Relaxed structures from a DFT study of interstitial H near the interface of amorphous Al2O3 on amorphous InGaZn4O7

They can include metastable forms and reference structures, such as a clean host or a free molecule. Learned potentials proposed many of the starting structures, and made any amorphous part.

A periodic cell (Al52Ga11HIn11O155Zn44, charge -1), relaxed in r2SCAN:
274
Lattice="11 0 0 0 11 0 0 0 25.5228" pbc="T T T"
Al 3.605 1.358 0.051
Zn 3.547 4.405 0.054
Zn 0.541 1.338 0.22
O 5.503 3.904 0.178
O 8.54 7.749 0.168
Al 10.669 4.582 0.357
Zn 2.214 6.988 0.398
Zn 5.066 8.633 0.381
Ga 6.627 0.504 0.522
Zn 10.493 7.908 0.457
O 6.989 9.734 0.575
In 7.541 5.811 0.676
O 3.188 8.853 0.79
Zn 8.593 2.311 1.44
O 2.967 5.611 1.443
O 5.981 7.198 1.43
O 3.928 1.878 1.708
O 10.4 1.566 1.834
O 6.846 1.375 2.124
O 7.735 3.987 2.077
O 10.835 4.478 2.145
O 0.85 7.61 2.091
In 7.722 8.451 2.118
In 5.668 3.205 2.294
Zn 4.432 6.528 2.401
Zn 1.332 5.707 2.596
O 8.658 6.595 2.557
Zn 2.341 8.915 2.637
Zn 10.712 10.894 2.793
O 9.519 9.367 2.923
O 1.653 10.696 2.982
Ga 3.021 0.964 3.066
Zn 0.304 2.781 3.178
O 4.829 4.884 3.335
Zn 10.456 7.694 3.543
O 3.768 7.927 3.624
O 6.923 9.606 3.627
In 8.914 4.827 3.658
O 4.376 0 3.83
O 2.135 2.45 3.804
Zn 6.272 0.646 3.862
O 5.476 2.531 4.391
Zn 5.248 8.968 4.445
O 1.931 5.489 4.452
Ga 8.612 10.037 4.572
O 10.168 3.368 4.713
In 3.385 3.855 4.714
O 10.247 0.175 4.766
Zn 5.707 5.756 4.839
O 0.876 8.367 4.853
O 9.934 6.295 5.029
Zn 2.574 7.332 5.087
O 7.651 0.466 5.334
O 7.537 5.036 5.29
Zn 0.935 10.297 5.279
O 6.308 7.403 5.551
Zn 4.27 0.534 5.723
O 8.893 8.638 5.729
In 0.357 4.837 5.757
Zn 9.394 1.594 5.899
Ga 8.078 6.885 5.916
O 2.41 0.229 6.126
O 4.639 4.674 6.112
In 6.428 3.249 6.207
O 5.099 9.801 6.192
O 1.841 3.607 6.615
In 10.685 7.935 6.623
O 3.243 7.795 6.828
Zn 6.644 10.876 6.926
O 5.358 1.497 7.047
Zn 1.508 1.665 6.952
O 8.156 2.449 7.163
Zn 5.333 8.22 7.257
O 0.563 6.178 7.429
O 0.717 9.538 7.392
Zn 2.781 9.651 7.433
O 10.686 1.503 7.531
O 8.749 6.96 7.716
Zn 4.711 5.177 7.991
O 6.271 4.089 8.219
Zn 2.342 6.819 8.203
O 6.746 9.692 8.438
Zn 9.707 2.875 8.511
Ga 2.039 3.811 8.511
O 5.629 6.822 8.52
Zn 4.252 1.239 8.637
Zn 0.022 10.875 8.597
O 2.486 2.031 8.718
Zn 6.976 2.405 8.866
Zn 7.335 5.646 8.884
O 3.843 10.332 8.918
O 3.108 5.18 9.047
Zn 10.306 5.715 8.978
In 8.309 8.558 9.168
O 8.844 4.483 9.313
O 0.457 3.987 9.418
O 9.531 10.154 9.671
O 2.365 7.768 9.83
O 5.687 1.441 10.005
O 8.607 2.048 10.057
Zn 5.709 10.319 10.11
O 1.139 10.93 10.208
O 10.467 7.141 10.27
O 7.553 7.083 10.409
Zn 5.539 7.331 10.383
In 2.861 9.629 10.695
Ga 8.591 0.39 10.828
In 2.066 1.675 10.877
O 3.563 3.158 10.959
Ga 8.463 3.677 11.102
Ga 1.118 7.264 11.054
Zn 3.51 5.079 11.225
O 4.79 8.9 11.25
O 6.655 3.942 11.262
O 7.255 10.29 11.312
Zn 0.458 4.398 11.38
Zn 10.779 9.938 11.388
Ga 5.306 2.615 11.451
Zn 8.99 6.94 11.737
O 3.411 0.345 11.835
O 9.646 4.93 11.833
O 4.955 6.196 11.891
O 1.742 5.778 12.049
O 1.218 8.809 12.052
O 9.817 0.411 12.184
O 0.731 2.655 12.167
O 9.433 8.647 12.644
H 4.765 3.932 12.678
Zn 6.407 5.23 12.795
O 8.464 2.607 12.85
Zn 4.753 7.861 12.967
Zn 7.772 9.58 13.027
O 5.693 1.536 13.094
Ga 10.196 1.98 13.132
Al 4.143 0.551 13.4
O 8.005 6.258 13.565
Zn 0.038 8.57 13.695
Zn 9.625 5.255 13.792
O 3.032 7.534 13.884
Al 2.012 6.082 14.013
Ga 7.126 2.395 14.101
Zn 1.601 2.671 14.129
Zn 4.334 3.313 14.08
O 6.348 8.32 14.11
O 3.241 1.684 14.31
O 2.641 4.433 14.274
O 0.243 6.656 14.254
O 4.24 9.991 14.322
O 0.22 1.256 14.431
O 10.483 3.717 14.404
O 6.432 4.094 14.449
O 7.242 10.617 14.618
O 1.25 9.622 14.844
Al 2.878 8.931 14.936
Al 7.588 7.303 14.954
Al 5.798 9.758 15.245
Al 0.385 0 15.561
O 7.815 1.879 15.78
O 9.049 7.839 15.837
Al 8.144 0.177 15.989
O 4.38 5.681 16.009
O 1.872 6.059 16.049
O 9.733 10.428 15.977
O 4.601 3.247 16.122
Al 10.745 3.762 16.113
Al 2.959 4.439 16.145
Al 5.948 4.773 16.072
Al 0.217 6.706 16.076
O 1.479 3.265 16.28
O 6.873 6.372 16.252
O 5.327 0.157 16.548
O 10.119 5.42 16.608
O 3.205 8.444 16.591
O 6.346 8.895 16.706
Al 9.74 8.963 16.974
O 0.921 0.531 17.071
Al 4.828 1.781 17.074
O 7.395 4.157 17.073
O 0.34 8.195 17.084
O 9.852 2.86 17.266
Al 3.501 6.493 17.385
Al 1.611 2.005 17.538
Al 7.955 2.522 17.532
Al 8.553 5.386 17.557
O 7.734 0.003 17.736
Al 6.426 7.458 17.799
Al 1.939 8.664 17.824
O 3.286 1.543 17.937
O 3.083 4.716 17.938
Al 6.069 10.241 17.972
O 6.144 2.311 18.199
O 5.021 6.56 18.432
O 7.785 6.613 18.597
O 2.433 7.21 18.631
O 9.482 9.427 18.679
O 1.094 2.932 18.949
O 2.213 10.04 18.852
O 8.77 1.902 19.113
Al 10.189 3.076 19.113
O 9.19 4.592 19.118
O 5.991 8.822 19.09
Al 8.93 0.137 19.245
O 5.075 0.12 19.33
Al 3.32 0.354 19.253
Al 2.504 4.182 19.489
Al 5.733 3.09 19.708
O 3.936 3.098 20.113
O 6.446 4.683 20.059
O 1.131 5.3 20.07
Al 5.186 5.928 20.072
Al 10.003 8.501 20.075
Al 8.182 5.625 20.165
O 0.729 8.412 20.169
O 10.67 0.257 20.273
Al 2.023 6.965 20.335
Al 1.178 10.148 20.431
O 9.35 6.987 20.489
O 3.566 5.577 20.641
Al 5.038 8.642 20.573
O 7.75 10.803 20.568
O 2.444 0.425 20.802
Al 6.095 0.336 20.851
O 10.516 3.035 20.956
O 3.309 8.338 20.989
O 5.907 2.061 21.143
O 5.847 7.151 21.193
Al 0.554 4.373 21.426
Al 10.734 1.434 21.678
O 9.515 9.191 21.655
O 5.299 9.982 21.671
Al 4.268 2.625 21.849
O 2.168 3.772 22.05
O 8.351 5.552 22.04
O 1.824 6.643 22.147
Al 9.021 7.299 22.204
Al 8.395 10.485 22.239
O 0.943 10.074 22.377
O 9.225 1.13 22.537
Al 3.273 5.333 22.511
Al 2.343 0.324 22.595
O 3.96 1.148 22.779
O 4.706 4.079 22.818
Al 2.968 8.068 22.76
O 1.059 1.622 22.941
O 6.831 0.319 23.019
O 10.77 4.821 22.97
O 7.619 7.947 23.006
Al 5.965 7.216 23.085
O 4.202 6.823 23.169
O 10.427 7.496 23.29
O 7.538 3.377 23.407
Al 8.94 4.582 23.352
Al 10.607 9.312 23.387
Al 5.063 10.566 23.395
O 3.252 9.845 23.495
Al 7.891 1.658 23.567
Al 0.812 6.359 23.671
Al 1.636 3.268 23.779
O 8.956 9.947 23.907
Al 6.025 4.218 24.009
O 2.265 5.094 24.096
O 5.739 8.863 24.101
O 6.529 5.88 24.212
O 1.93 7.867 24.237
Al 7.684 8.892 24.56
O 3.02 2.748 24.759
Al 2.108 9.575 25.017
O 5.032 0.416 25.095
O 0.388 3.165 25.114
O 9.058 4.729 25.136
O 0.285 9.537 25.101
O 8.006 1.478 25.293
O 0.324 6.15 25.436
O 2.159 0.333 25.482

A periodic cell (Al52Ga11HIn11O155Zn44, charge -1), relaxed in r2SCAN:
274
Lattice="11 0 0 0 11 0 0 0 25.5228" pbc="T T T"
Al 3.62 1.361 0.045
Zn 3.562 4.411 0.059
Zn 0.559 1.343 0.22
O 5.522 3.911 0.185
O 8.562 7.751 0.168
Al 10.677 4.59 0.361
Zn 2.226 6.982 0.403
Zn 5.072 8.632 0.37
Ga 6.644 0.497 0.52
Zn 10.507 7.912 0.488
O 7.01 9.731 0.574
In 7.547 5.803 0.681
O 3.195 8.849 0.802
O 5.98 7.199 1.411
Zn 8.625 2.284 1.455
O 2.979 5.606 1.455
O 3.955 1.869 1.707
O 10.433 1.55 1.847
O 6.858 1.351 2.136
O 7.768 3.942 2.097
O 0.859 7.6 2.126
In 7.737 8.435 2.112
O 10.851 4.474 2.151
In 5.701 3.187 2.29
Zn 4.452 6.52 2.396
O 8.604 6.555 2.536
Zn 1.349 5.702 2.618
Zn 2.361 8.9 2.661
Zn 10.748 10.876 2.809
O 9.541 9.355 2.917
O 1.684 10.688 2.998
Ga 3.047 0.958 3.065
Zn 0.349 2.772 3.174
O 4.89 4.879 3.329
In 8.97 4.814 3.648
Zn 10.506 7.724 3.616
O 3.79 7.902 3.641
O 6.928 9.566 3.63
O 2.175 2.448 3.807
O 4.389 10.987 3.846
Zn 6.287 0.6 3.853
O 5.448 2.506 4.42
O 1.989 5.451 4.463
Zn 5.251 8.956 4.461
Ga 8.631 10.005 4.567
O 10.231 3.339 4.728
In 3.456 3.837 4.703
O 10.274 0.152 4.781
Zn 5.771 5.779 4.814
O 0.939 8.383 4.896
O 10.005 6.248 4.988
Zn 2.605 7.3 5.115
O 7.649 0.413 5.33
O 7.584 5.023 5.285
Zn 0.973 10.32 5.353
O 6.374 7.393 5.596
Zn 4.301 0.566 5.728
O 8.971 8.582 5.663
Zn 9.446 1.595 5.849
In 0.424 4.804 5.775
Ga 8.15 6.844 5.937
O 4.708 4.684 6.103
O 2.451 0.29 6.21
In 6.454 3.268 6.189
O 5.04 9.781 6.209
O 1.923 3.585 6.7
In 10.739 7.93 6.678
O 3.308 7.732 6.851
Zn 6.644 10.795 6.9
O 5.395 1.469 7.123
Zn 1.55 1.682 7.104
O 8.179 2.434 7.062
Zn 5.399 8.174 7.268
O 0.674 6.165 7.395
O 0.782 9.553 7.399
Zn 2.864 9.602 7.403
O 10.711 1.486 7.582
O 8.936 6.959 7.682
Zn 4.803 5.211 7.955
Zn 2.412 6.778 8.246
O 6.262 3.984 8.277
O 6.746 9.568 8.378
Zn 9.611 2.765 8.489
Ga 2.091 3.891 8.573
O 5.677 6.805 8.578
Zn 0.013 10.825 8.625
Zn 4.181 1.197 8.671
Zn 6.9 2.203 8.714
O 2.52 2.132 9.007
Zn 10.318 5.707 8.959
O 3.801 10.303 8.96
O 3.282 5.151 9.145
In 8.269 8.379 9.174
O 8.966 4.35 9.35
Zn 7.238 5.282 9.354
O 0.612 4.258 9.507
O 9.499 10.024 9.599
O 2.338 7.749 9.843
O 8.405 1.862 9.947
O 5.653 1.321 9.995
Zn 5.617 10.172 10.041
O 10.428 7.197 10.207
O 1.023 10.934 10.299
Zn 5.509 7.315 10.419
O 7.534 6.92 10.467
Ga 8.451 0.207 10.663
In 2.771 9.632 10.745
In 1.834 1.698 11.037
Ga 1.069 7.215 11.033
Ga 8.793 3.482 11.148
O 6.908 3.917 11.237
Zn 3.542 5.174 11.219
O 7.197 10.008 11.171
O 4.681 8.844 11.273
Ga 5.634 2.525 11.378
O 10.561 2.55 11.428
Zn 10.632 9.809 11.366
Zn 0.497 4.316 11.492
O 4.067 3.379 11.707
O 3.302 0.382 11.845
Zn 9.024 6.885 11.755
O 9.688 5.026 11.879
O 5.053 6.156 11.972
O 1.153 8.774 12.027
O 1.761 5.789 12.076
H 1.765 3.033 12.242
O 9.423 0.128 12.25
Zn 6.61 5.254 12.713
O 9.415 8.537 12.684
Ga 10.009 1.724 12.994
O 8.42 2.635 13.034
Zn 4.787 7.835 13.005
Zn 7.846 9.66 13.001
O 5.705 1.534 13.068
Al 4.095 0.616 13.384
Zn 4.264 3.416 13.739
O 8.037 6.188 13.695
Zn 0.041 8.552 13.698
Zn 9.701 5.232 13.823
O 3.047 7.578 13.887
Al 2.043 6.125 14.031
O 0.31 1.183 14.104
O 6.346 8.331 14.122
Ga 7.031 2.382 14.178
Zn 1.569 2.75 14.2
O 3.256 1.791 14.302
O 6.153 4.065 14.292
O 2.748 4.51 14.276
O 0.281 6.686 14.29
O 4.231 10.06 14.313
O 10.733 3.782 14.412
O 7.241 10.634 14.608
O 1.252 9.643 14.792
Al 2.886 8.982 14.924
Al 7.588 7.337 14.973
Al 5.787 9.78 15.225
Al 0.401 0.058 15.421
O 7.772 1.882 15.82
O 9 7.946 15.861
O 9.76 10.521 15.935
Al 8.125 0.183 15.997
Al 5.907 4.773 16.022
O 4.403 5.75 16.022
Al 10.82 3.861 16.14
Al 3.068 4.437 16.146
O 1.907 6.079 16.075
Al 0.269 6.741 16.1
O 4.638 3.301 16.195
O 1.551 3.314 16.28
O 6.907 6.374 16.277
O 5.355 0.203 16.545
O 10.114 5.492 16.604
O 3.199 8.508 16.583
O 6.26 8.898 16.7
O 0.987 0.62 16.893
O 7.403 4.164 16.953
Al 9.769 9.048 16.951
Al 4.868 1.822 17.097
O 0.353 8.25 17.061
O 9.89 2.908 17.219
Al 3.485 6.519 17.39
Al 1.661 2.038 17.512
Al 7.988 2.581 17.523
Al 8.486 5.453 17.483
O 7.747 10.939 17.733
Al 6.407 7.484 17.807
Al 1.944 8.716 17.813
O 3.316 1.567 17.95
O 3.107 4.748 17.951
Al 6.059 10.247 17.961
O 6.2 2.332 18.23
O 5.001 6.609 18.453
O 7.76 6.632 18.61
O 2.421 7.256 18.626
O 9.543 9.461 18.675
O 2.164 10.108 18.834
O 1.109 2.943 18.927
O 8.822 1.895 19.052
Al 10.209 3.103 19.079
O 9.143 4.583 19.053
O 6.019 8.848 19.105
Al 8.941 0.139 19.235
O 5.073 0.132 19.324
Al 3.32 0.377 19.261
Al 2.523 4.203 19.492
Al 5.742 3.104 19.724
O 3.943 3.105 20.125
O 6.445 4.699 20.058
O 1.138 5.316 20.064
Al 8.191 5.63 20.139
Al 5.19 5.946 20.074
Al 10.021 8.504 20.064
O 0.745 8.431 20.192
O 10.684 0.28 20.29
Al 2.03 6.989 20.334
Al 1.176 10.17 20.446
O 9.381 6.98 20.469
O 3.571 5.588 20.644
Al 5.055 8.653 20.576
O 7.766 10.837 20.566
Al 6.103 0.345 20.833
O 2.464 0.424 20.82
O 10.52 3.064 20.933
O 3.324 8.351 20.989
O 5.912 2.065 21.153
O 5.856 7.162 21.2
Al 0.561 4.395 21.424
O 9.51 9.191 21.638
Al 10.738 1.468 21.674
O 5.314 10 21.669
Al 4.275 2.628 21.859
O 8.366 5.556 22.022
O 2.172 3.788 22.053
O 1.835 6.652 22.149
Al 9.035 7.307 22.186
Al 8.414 10.502 22.235
O 0.95 10.083 22.397
O 9.237 1.151 22.541
Al 3.28 5.343 22.513
Al 2.349 0.331 22.612
O 3.965 1.158 22.8
O 4.711 4.084 22.826
Al 2.981 8.076 22.762
O 1.065 1.641 22.939
O 6.85 0.323 23.034
O 10.779 4.828 22.975
O 7.637 7.942 23.01
Al 5.979 7.22 23.086
O 4.213 6.829 23.173
O 10.438 7.502 23.281
O 7.547 3.384 23.411
Al 8.944 4.599 23.35
Al 10.622 9.313 23.401
Al 5.081 10.573 23.395
O 3.267 9.847 23.501
Al 7.903 1.667 23.576
Al 0.82 6.37 23.674
Al 1.641 3.282 23.782
O 8.975 9.954 23.901
Al 6.035 4.223 24.01
O 2.275 5.103 24.103
O 5.755 8.868 24.096
O 6.543 5.881 24.209
O 1.943 7.87 24.242
Al 7.707 8.892 24.557
O 3.023 2.757 24.771
Al 2.12 9.573 25.024
O 5.047 0.417 25.099
O 0.396 3.172 25.122
O 9.068 4.737 25.137
O 0.297 9.533 25.119
O 8.021 1.483 25.303
O 0.336 6.159 25.445
O 2.174 0.336 25.476

A periodic cell (Al52Ga11HIn11O155Zn44, charge -1), relaxed in r2SCAN:
274
Lattice="11 0 0 0 11 0 0 0 25.5228" pbc="T T T"
Al 3.633 1.348 0.068
Zn 3.578 4.398 0.056
Zn 0.566 1.323 0.219
O 5.534 3.9 0.185
O 8.569 7.743 0.174
Al 10.701 4.57 0.36
Zn 2.246 6.979 0.404
Zn 10.523 7.903 0.446
Zn 5.095 8.631 0.389
Ga 6.66 0.501 0.53
O 7.021 9.731 0.583
In 7.572 5.808 0.679
O 3.217 8.843 0.802
O 6.009 7.194 1.436
Zn 8.622 2.307 1.451
O 2.99 5.599 1.45
O 3.953 1.875 1.724
O 10.426 1.557 1.838
O 6.872 1.369 2.136
O 7.759 3.982 2.081
O 10.858 4.468 2.148
O 0.872 7.606 2.096
In 7.748 8.447 2.123
In 5.696 3.198 2.291
Zn 4.456 6.525 2.396
Zn 1.349 5.702 2.594
O 8.684 6.591 2.563
Zn 2.36 8.911 2.639
Zn 10.731 10.888 2.802
O 9.539 9.364 2.933
O 1.671 10.687 3.011
Ga 3.04 0.957 3.074
Zn 0.321 2.773 3.18
O 4.853 4.878 3.328
Zn 10.474 7.688 3.541
O 3.787 7.918 3.624
O 6.941 9.603 3.626
In 8.93 4.821 3.661
O 2.148 2.44 3.813
O 4.389 10.994 3.848
Zn 6.284 0.64 3.872
O 5.486 2.528 4.39
Zn 5.269 8.959 4.439
O 1.944 5.476 4.453
Ga 8.627 10.032 4.578
O 10.179 3.359 4.711
In 3.407 3.849 4.687
O 10.259 0.174 4.774
Zn 5.718 5.753 4.834
O 0.889 8.366 4.86
O 9.948 6.288 5.031
Zn 2.583 7.325 5.075
O 7.661 0.454 5.346
O 7.547 5.03 5.29
Zn 0.949 10.302 5.289
O 6.322 7.395 5.544
Zn 4.274 0.501 5.745
O 8.9 8.628 5.732
In 0.366 4.828 5.752
Zn 9.408 1.593 5.901
Ga 8.088 6.876 5.916
O 4.634 4.672 6.101
O 2.414 0.236 6.169
In 6.431 3.248 6.196
O 5.128 9.786 6.19
O 1.824 3.604 6.647
In 10.693 7.926 6.619
O 3.243 7.791 6.818
Zn 6.667 10.84 6.934
Zn 1.517 1.667 7.005
O 5.377 1.48 7.059
O 8.162 2.458 7.146
Zn 5.332 8.2 7.241
O 0.562 6.162 7.435
O 0.691 9.547 7.394
Zn 2.737 9.62 7.466
O 10.686 1.516 7.556
O 8.765 6.938 7.714
Zn 4.681 5.143 7.982
O 6.237 4.058 8.219
Zn 2.347 6.803 8.183
O 6.773 9.656 8.45
Zn 9.674 2.877 8.523
Ga 1.958 3.846 8.529
O 5.6 6.794 8.495
Zn 4.211 1.225 8.608
Zn 0.009 10.881 8.617
O 2.492 2.098 8.806
Zn 6.935 2.348 8.809
Zn 7.283 5.638 8.895
O 3.819 10.335 8.906
Zn 10.235 5.714 8.951
O 3.091 5.168 9.073
In 8.35 8.521 9.198
O 8.78 4.472 9.32
O 0.393 4.017 9.455
O 2.273 7.849 9.743
O 9.523 10.153 9.685
O 5.651 1.398 9.978
O 8.539 2.032 10.036
Zn 5.718 10.3 10.086
O 1.129 10.974 10.22
O 10.369 7.119 10.277
Zn 5.531 7.37 10.34
O 7.523 7.077 10.41
In 2.838 9.665 10.7
Ga 8.572 0.386 10.834
In 2.037 1.724 10.932
Ga 1.044 7.318 10.966
Ga 8.352 3.646 11.076
O 3.592 3.169 11.206
Zn 3.498 5.099 11.159
O 4.764 8.932 11.214
O 6.545 3.91 11.294
O 7.218 10.333 11.349
Ga 5.314 2.515 11.436
Zn 0.292 4.45 11.443
Zn 10.774 9.956 11.41
O 4.89 6.256 11.809
Zn 8.927 6.91 11.834
O 3.361 0.373 11.876
O 9.469 4.874 11.911
O 1.687 5.816 11.942
O 1.211 8.808 12.031
O 9.821 0.433 12.16
O 0.666 2.703 12.183
O 9.427 8.683 12.637
Zn 6.242 5.234 12.819
O 8.369 2.521 12.855
Zn 4.781 7.91 12.933
O 5.589 1.614 13.136
H 4.755 4.3 13.06
Zn 7.766 9.61 13.051
Ga 10.128 1.977 13.154
Al 4.053 0.602 13.455
O 7.869 6.372 13.505
Zn 0.014 8.592 13.713
Al 1.978 6.163 13.766
Zn 8.855 4.746 13.868
O 3.077 7.55 13.855
Zn 1.511 2.719 14.1
O 6.321 8.409 14.104
Ga 7.054 2.324 14.197
Zn 4.213 3.361 14.162
O 2.443 4.529 14.284
O 0.383 6.768 14.305
O 4.218 10.05 14.346
O 0.19 1.264 14.428
O 3.147 1.747 14.357
O 10.306 3.696 14.416
O 6.895 4.172 14.454
O 7.23 10.696 14.628
O 1.268 9.657 14.825
Al 2.881 8.938 14.93
Al 7.542 7.357 14.963
Al 5.786 9.8 15.264
Al 0.402 0.018 15.568
O 7.875 1.871 15.846
O 9.012 7.87 15.846
O 5.093 3.053 15.916
Al 8.162 0.165 16.029
Al 6.044 4.709 16.035
O 4.361 5.484 16.005
O 9.757 10.434 16.002
Al 10.686 3.786 16.095
Al 2.732 4.586 16.127
Al 0.273 6.734 16.08
O 6.778 6.389 16.199
O 1.419 3.304 16.265
O 1.906 6.145 16.298
O 5.355 0.121 16.583
O 10.162 5.454 16.619
O 3.254 8.474 16.575
O 6.391 8.885 16.693
Al 9.751 8.959 16.987
O 0.961 0.579 17.058
Al 4.947 1.768 17.078
O 7.473 4.193 17.122
O 0.362 8.222 17.098
O 9.871 2.909 17.314
Al 3.537 6.419 17.417
Al 1.665 2.044 17.518
Al 8 2.543 17.566
Al 8.673 5.356 17.636
Al 6.451 7.413 17.761
Al 1.995 8.644 17.815
O 7.753 10.962 17.772
O 3.356 1.579 17.894
O 3.116 4.611 17.932
Al 6.096 10.194 17.985
O 6.212 2.312 18.249
O 5.07 6.486 18.414
O 7.829 6.6 18.579
O 2.535 7.225 18.67
O 9.516 9.42 18.7
O 2.243 10.044 18.832
O 1.142 2.905 18.968
O 8.82 1.883 19.131
Al 10.242 3.056 19.145
O 5.979 8.775 19.081
Al 3.349 0.37 19.218
O 9.257 4.592 19.196
O 5.103 0.107 19.329
Al 8.957 0.118 19.259
Al 2.544 4.148 19.509
Al 5.781 3.088 19.744
O 3.981 3.078 20.138
O 6.493 4.681 20.097
O 1.177 5.289 20.076
Al 5.226 5.92 20.079
Al 10.044 8.502 20.091
Al 8.205 5.63 20.194
O 0.769 8.399 20.176
O 10.71 0.241 20.286
Al 2.065 6.96 20.349
Al 1.225 10.14 20.418
O 9.357 7.002 20.502
Al 5.058 8.637 20.584
O 7.777 10.786 20.587
O 3.61 5.562 20.652
Al 6.121 0.324 20.841
O 2.491 0.42 20.79
O 10.568 3.015 20.98
O 3.337 8.338 21.016
O 5.951 2.045 21.17
O 5.877 7.147 21.202
Al 0.592 4.369 21.435
Al 10.775 1.411 21.693
O 9.56 9.191 21.677
O 5.336 9.977 21.68
Al 4.31 2.608 21.869
O 2.203 3.762 22.06
O 8.384 5.558 22.064
O 1.86 6.629 22.158
Al 9.053 7.302 22.222
Al 8.423 10.474 22.258
O 0.989 10.063 22.377
O 9.26 1.119 22.55
Al 3.309 5.322 22.52
Al 2.385 0.307 22.585
O 3.996 1.132 22.792
O 4.741 4.067 22.833
Al 3 8.06 22.777
O 1.103 1.602 22.954
O 10.804 4.817 22.978
O 7.647 7.955 23.011
O 6.868 0.303 23.055
Al 5.995 7.213 23.094
O 4.235 6.812 23.182
O 10.462 7.491 23.304
O 7.574 3.37 23.415
Al 8.977 4.575 23.361
Al 10.645 9.31 23.386
Al 5.1 10.562 23.406
O 3.287 9.839 23.512
Al 7.926 1.651 23.579
Al 0.845 6.348 23.679
Al 1.671 3.252 23.785
O 8.995 9.94 23.924
Al 6.062 4.213 24.017
O 2.298 5.082 24.106
O 5.768 8.855 24.112
O 6.562 5.877 24.22
O 1.961 7.858 24.248
Al 7.715 8.892 24.569
O 3.053 2.735 24.769
Al 2.141 9.571 25.026
O 5.06 0.408 25.113
O 0.417 3.153 25.117
O 9.09 4.721 25.145
O 0.32 9.536 25.104
O 8.038 1.479 25.306
O 0.356 6.139 25.445
O 2.19 0.322 25.52
